Relaxed crystal structures

CaNpNi8B2 (P6/mmm), relaxed in r2SCAN:
{"group": "P6/mmm", "cell": {"a": 4.948, "c": 6.849}, "sites": [["Ca", "1a", 0, 0, 0], ["Np", "1b", 0, 0, 0.5], ["Ni", "2d", "1/3", "2/3", 0.5], ["Ni", "6i", 0.5, 0, 0.2064], ["B", "2c", "1/3", "2/3", 0]]}

Ca3MgNi6B2 (R-3m), relaxed in r2SCAN:
{"group": "R-3m", "cell": {"a": 5.246, "c": 21.473}, "sites": [["Ca", "3a", 0, 0, 0], ["Ca", "6c", 0, 0, 0.1407], ["Mg", "3b", 0, 0, 0.5], ["Ni", "18h", 0.5007, 0.4993, 0.0618], ["B", "6c", 0, 0, 0.3333]]}

Ca3MgRh6B2 (R-3m), relaxed in r2SCAN:
{"group": "R-3m", "cell": {"a": 5.489, "c": 22.061}, "sites": [["Ca", "3a", 0, 0, 0], ["Ca", "6c", 0, 0, 0.1398], ["Mg", "3b", 0, 0, 0.5], ["Rh", "18h", 0.5013, 0.4987, 0.0664], ["B", "6c", 0, 0, 0.3345]]}

Ca5Mg2Rh9B2 (P-6m2), relaxed in r2SCAN:
{"group": "P-6m2", "cell": {"a": 5.498, "c": 11.557}, "sites": [["Ca", "1a", 0, 0, 0], ["Ca", "2g", 0, 0, 0.2658], ["Ca", "2i", "2/3", "1/3", 0.365], ["Mg", "2h", "1/3", "2/3", 0.3175], ["Rh", "6n", 0.5002, 0.4998, 0.1266], ["Rh", "3k", 0.1622, 0.8378, 0.5], ["B", "1c", "1/3", "2/3", 0], ["B", "1e", "2/3", "1/3", 0]]}

Ca5Rh9B2Bi2 (P-6m2), relaxed in r2SCAN:
{"group": "P-6m2", "cell": {"a": 5.603, "c": 11.62}, "sites": [["Ca", "1a", 0, 0, 0], ["Ca", "2g", 0, 0, 0.2614], ["Ca", "2i", "2/3", "1/3", 0.366], ["Bi", "2h", "1/3", "2/3", 0.3166], ["Rh", "6n", 0.5006, 0.4994, 0.1208], ["Rh", "3k", 0.154, 0.846, 0.5], ["B", "1c", "1/3", "2/3", 0], ["B", "1e", "2/3", "1/3", 0]]}

Ca5Pd9B2Bi2 (P-6m2), relaxed in r2SCAN:
{"group": "P-6m2", "cell": {"a": 5.633, "c": 12.274}, "sites": [["Ca", "1a", 0, 0, 0], ["Ca", "2g", 0, 0, 0.2766], ["Ca", "2i", "2/3", "1/3", 0.3673], ["Bi", "2h", "1/3", "2/3", 0.3116], ["Pd", "6n", 0.5012, 0.4988, 0.1166], ["Pd", "3k", 0.161, 0.839, 0.5], ["B", "1c", "1/3", "2/3", 0], ["B", "1e", "2/3", "1/3", 0]]}

Ca5Pd9Tl2B2 (P-6m2), relaxed in r2SCAN:
{"group": "P-6m2", "cell": {"a": 5.617, "c": 12.106}, "sites": [["Ca", "1a", 0, 0, 0], ["Ca", "2g", 0, 0, 0.2728], ["Ca", "2i", "2/3", "1/3", 0.3663], ["Tl", "2h", "1/3", "2/3", 0.3127], ["Pd", "6n", 0.5011, 0.4989, 0.119], ["Pd", "3k", 0.1624, 0.8376, 0.5], ["B", "1c", "1/3", "2/3", 0], ["B", "1e", "2/3", "1/3", 0]]}

Ca5Ir9Sn2B2 (P-6m2), relaxed in r2SCAN:
{"group": "P-6m2", "cell": {"a": 5.563, "c": 11.548}, "sites": [["Ca", "1a", 0, 0, 0], ["Ca", "2g", 0, 0, 0.2602], ["Ca", "2i", "2/3", "1/3", 0.365], ["Sn", "2h", "1/3", "2/3", 0.319], ["Ir", "6n", 0.5005, 0.4995, 0.1262], ["Ir", "3k", 0.1541, 0.8459, 0.5], ["B", "1c", "1/3", "2/3", 0], ["B", "1e", "2/3", "1/3", 0]]}

Ca5Rh9Pb2B2 (P-6m2), relaxed in r2SCAN:
{"group": "P-6m2", "cell": {"a": 5.584, "c": 11.653}, "sites": [["Ca", "1a", 0, 0, 0], ["Ca", "2g", 0, 0, 0.2608], ["Ca", "2i", "2/3", "1/3", 0.3655], ["Pb", "2h", "1/3", "2/3", 0.3174], ["Rh", "6n", 0.5004, 0.4996, 0.1214], ["Rh", "3k", 0.154, 0.846, 0.5], ["B", "1c", "1/3", "2/3", 0], ["B", "1e", "2/3", "1/3", 0]]}

Ca4Rh9Pb3B2 (P-6m2), relaxed in r2SCAN:
{"group": "P-6m2", "cell": {"a": 5.598, "c": 11.653}, "sites": [["Pb", "1a", 0, 0, 0], ["Ca", "2g", 0, 0, 0.2593], ["Ca", "2i", "2/3", "1/3", 0.3655], ["Pb", "2h", "1/3", "2/3", 0.3184], ["Rh", "6n", 0.5001, 0.4999, 0.1205], ["Rh", "3k", 0.1533, 0.8467, 0.5], ["B", "1c", "1/3", "2/3", 0], ["B", "1e", "2/3", "1/3", 0]]}

Ca5Ir9B2Sb2 (P-6m2), relaxed in r2SCAN:
{"group": "P-6m2", "cell": {"a": 5.579, "c": 11.44}, "sites": [["Ca", "1a", 0, 0, 0], ["Ca", "2g", 0, 0, 0.26], ["Ca", "2i", "2/3", "1/3", 0.3651], ["Sb", "2h", "1/3", "2/3", 0.3192], ["Ir", "6n", 0.5006, 0.4994, 0.1263], ["Ir", "3k", 0.1539, 0.8461, 0.5], ["B", "1c", "1/3", "2/3", 0], ["B", "1e", "2/3", "1/3", 0]]}

Ca5Pt9B2 (R-3m), relaxed in PBE:
{"group": "R-3m", "cell": {"a": 5.56, "c": 31.905}, "sites": [["Ca", "6c", 0, 0, 0.048], ["Ca", "6c", 0, 0, 0.1456], ["Ca", "3b", 0, 0, 0.5], ["B", "6c", 0, 0, 0.3833], ["Pt", "9e", 0.5, 0, 0], ["Pt", "18h", 0.5066, 0.4934, 0.0938]]}

Ca5Ni9Sn2B2 (P-6m2), relaxed in r2SCAN:
{"group": "P-6m2", "cell": {"a": 5.305, "c": 11.347}, "sites": [["Ca", "1a", 0, 0, 0], ["Ca", "2g", 0, 0, 0.2701], ["Ca", "2i", "2/3", "1/3", 0.3646], ["Sn", "2h", "1/3", "2/3", 0.3106], ["Ni", "6n", 0.5003, 0.4997, 0.1151], ["Ni", "3k", 0.1603, 0.8397, 0.5], ["B", "1c", "1/3", "2/3", 0], ["B", "1e", "2/3", "1/3", 0]]}

Ca5Ir9B2Sb2 (P-6m2), relaxed in PBE:
{"group": "P-6m2", "cell": {"a": 5.612, "c": 11.532}, "sites": [["Ca", "1a", 0, 0, 0], ["Ca", "2g", 0, 0, 0.2605], ["Ca", "2i", "2/3", "1/3", 0.3649], ["Sb", "2h", "1/3", "2/3", 0.319], ["Ir", "6n", 0.5007, 0.4993, 0.126], ["Ir", "3k", 0.154, 0.846, 0.5], ["B", "1c", "1/3", "2/3", 0], ["B", "1e", "2/3", "1/3", 0]]}
